Relaxed structures: P63/mmc Zr(10-11) on Pnma SrIn2O4(100)

2 cells of Zr(10-11) on 1 of SrIn2O4(100), with [1-210] along [010]; the film is strained by +1.2% and −1.7% in the plane and +0.3% along its normal. The learned potential PET-MAD placed the film on the substrate, for up to three pairs of terminations. DFT then relaxed up to 6 Å on each side of the interface, with the rest of the substrate held and the rest of the film rigid, and the same atoms of each slab alone.

The slab of Pnma SrIn2O4(100) alone (16 In, 32 O and 8 Sr atoms), relaxed in r2SCAN+rVV10:
56
Lattice="3.2748 0 0 0 11.516 0 0 0 32" pbc="T T F"
O 2.456 7.837 6.716
Sr 0.819 9.394 6.922
Sr 2.459 3.89 7.213
O 0.819 2.052 7.448
O 0.818 5.404 8.177
O 2.456 10.637 8.501
In 2.455 6.967 8.576
In 2.456 1.247 8.698
O 0.818 8.213 9.305
O 2.456 3.24 9.674
In 0.819 10.217 10.061
O 0.819 0.823 10.184
In 0.818 4.53 10.22
O 2.456 5.982 10.561
O 2.456 9.622 11.432
Sr 0.819 7.515 11.793
Sr 2.456 1.757 11.907
O 0.819 3.833 12.274
O 0.819 0.241 13.114
O 2.456 6.619 13.513
In 2.456 10.292 13.509
In 2.456 4.477 13.62
O 0.819 9.013 14.087
O 2.456 2.503 14.527
In 0.819 7.039 14.995
In 0.819 1.224 15.106
O 0.819 4.897 15.101
O 2.456 11.275 15.501
O 2.456 7.683 16.34
Sr 0.819 9.759 16.707
Sr 2.456 4.001 16.822
O 0.819 1.925 17.189
O 0.819 5.517 18.028
In 2.456 6.982 18.424
O 2.456 10.655 18.428
In 2.456 1.281 18.535
O 0.819 8.261 19.002
O 2.456 3.255 19.442
In 0.819 10.235 19.909
O 0.819 0.861 20.016
In 0.819 4.534 20.02
O 2.456 6.001 20.37
O 2.456 9.56 21.256
Sr 0.819 7.527 21.473
Sr 2.456 1.767 21.724
O 0.819 3.856 22.145
O 0.819 0.137 22.854
O 2.457 6.608 23.203
In 2.456 10.271 23.398
In 2.456 4.395 23.619
O 0.819 8.931 23.891
O 2.456 2.403 24.27
In 0.819 7.012 24.502
In 0.819 1.111 24.823
O 0.819 5.055 24.945
O 2.456 11.374 25.27

The strained slab of P63/mmc Zr(10-11) alone (20 Zr atoms), relaxed in r2SCAN+rVV10:
20
Lattice="3.2748 0 0 0 11.516 0 0 0 24" pbc="T T F"
Zr 2.448 3.605 6.944
Zr 0.804 9.364 6.943
Zr 2.443 0.435 7.402
Zr 0.811 6.193 7.402
Zr 0.809 2.423 9.273
Zr 2.439 8.181 9.272
Zr 2.451 5.04 9.761
Zr 0.809 10.797 9.761
Zr 2.448 1.099 11.782
Zr 0.811 6.857 11.782
Zr 0.814 3.744 12.218
Zr 2.452 9.502 12.218
Zr 2.448 5.593 14.22
Zr 0.811 11.351 14.22
Zr 2.465 2.464 14.747
Zr 0.827 8.222 14.747
Zr 0.811 4.471 16.598
Zr 2.448 10.229 16.598
Zr 0.824 1.278 17.022
Zr 2.461 7.036 17.022

The interface (16 In, 32 O, 8 Sr and 20 Zr atoms), relaxed in r2SCAN+rVV10:
76
Lattice="3.2748 0 0 0 11.516 0 0 0 44.8" pbc="T T F"
Sr 2.46 1.847 6.957
O 0.821 3.568 7.212
O 0.82 0.067 7.677
In 2.456 4.506 8.389
O 2.457 6.579 8.367
In 2.457 10.255 8.433
O 0.819 9.106 9.003
O 2.457 2.383 9.347
In 0.82 7.008 9.636
O 0.82 4.81 9.905
In 0.819 1.22 10.024
O 2.456 11.284 10.325
O 2.457 7.667 11.146
Sr 2.457 4.055 11.615
Sr 0.819 9.642 11.562
O 0.819 1.923 12.035
O 0.819 5.517 12.847
In 2.456 6.982 13.243
O 2.456 10.655 13.247
In 2.456 1.281 13.354
O 0.819 8.261 13.821
O 2.456 3.255 14.261
In 0.819 10.235 14.729
O 0.819 0.861 14.835
In 0.819 4.534 14.839
O 2.456 5.999 15.235
O 2.456 9.591 16.074
Sr 0.819 7.515 16.441
Sr 2.456 1.757 16.555
O 0.819 3.833 16.923
O 0.819 0.241 17.762
O 2.456 6.619 18.162
In 2.456 10.292 18.157
In 2.456 4.477 18.268
O 0.819 9.013 18.736
O 2.456 2.503 19.176
In 0.819 7.039 19.643
O 0.819 4.897 19.75
In 0.819 1.224 19.754
O 2.456 11.275 20.149
O 2.456 7.814 20.886
Sr 0.819 9.833 21.381
Sr 2.457 3.942 21.541
O 0.82 1.741 21.884
O 0.82 5.556 22.792
In 2.457 6.976 22.776
In 2.457 1.138 23.228
O 2.458 10.585 23.262
O 0.82 8.164 23.585
O 2.458 3.134 23.869
In 0.821 10.048 24.776
O 0.82 0.97 24.972
In 0.82 3.193 25.212
Sr 0.821 6.581 25.518
O 2.459 5.462 26.866
O 2.46 8.092 26.871
Zr 0.821 0.72 27.091
Zr 0.822 9.213 27.711
Zr 2.458 3.62 27.792
Zr 2.46 6.626 28.546
Zr 2.461 10.733 29.958
Zr 0.818 4.663 30.353
Zr 2.458 2.041 30.494
Zr 0.826 8.145 30.713
Zr 0.823 0.408 32.638
Zr 2.46 6.166 32.638
Zr 0.826 3.521 33.073
Zr 2.464 9.279 33.073
Zr 2.46 1.672 35.075
Zr 0.823 7.43 35.075
Zr 2.477 4.801 35.602
Zr 0.84 10.559 35.602
Zr 0.823 2.794 37.453
Zr 2.46 8.552 37.453
Zr 2.474 0.229 37.877
Zr 0.836 5.987 37.877

The slab of Pnma SrIn2O4(100) alone (16 In, 32 O and 8 Sr atoms), relaxed in r2SCAN+rVV10:
56
Lattice="3.2748 0 0 0 11.516 0 0 0 33.6" pbc="T T F"
Sr 2.46 1.847 7.259
O 0.821 3.568 7.513
O 0.82 0.067 7.979
In 2.456 4.506 8.691
O 2.457 6.579 8.669
In 2.457 10.255 8.735
O 0.819 9.106 9.305
O 2.457 2.383 9.649
In 0.82 7.008 9.937
O 0.82 4.81 10.207
In 0.819 1.22 10.326
O 2.456 11.284 10.627
O 2.457 7.667 11.448
Sr 2.457 4.055 11.917
Sr 0.819 9.642 11.864
O 0.819 1.923 12.337
O 0.819 5.517 13.149
In 2.456 6.982 13.545
O 2.456 10.655 13.549
In 2.456 1.281 13.656
O 0.819 8.261 14.123
O 2.456 3.255 14.563
In 0.819 10.235 15.03
O 0.819 0.861 15.137
In 0.819 4.534 15.142
O 2.456 5.999 15.537
O 2.456 9.591 16.376
Sr 0.819 7.515 16.743
Sr 2.456 1.757 16.858
O 0.819 3.833 17.225
O 0.819 0.241 18.064
O 2.456 6.619 18.464
In 2.456 10.292 18.459
In 2.456 4.477 18.57
O 0.819 9.013 19.037
O 2.456 2.503 19.478
In 0.819 7.039 19.945
In 0.819 1.224 20.056
O 0.819 4.897 20.052
O 2.456 11.275 20.451
O 2.456 7.691 21.267
Sr 2.456 3.884 21.732
Sr 0.818 9.811 21.669
O 0.818 1.913 22.162
O 0.817 5.521 22.974
In 2.454 6.978 23.274
O 2.454 10.564 23.387
In 2.454 1.249 23.664
O 0.817 8.134 23.959
O 2.455 3.338 24.309
O 0.817 0.808 24.941
In 0.817 4.495 24.851
In 0.817 10.245 24.894
O 2.454 5.832 25.605
O 2.454 9.324 26.093
Sr 0.816 7.593 26.34
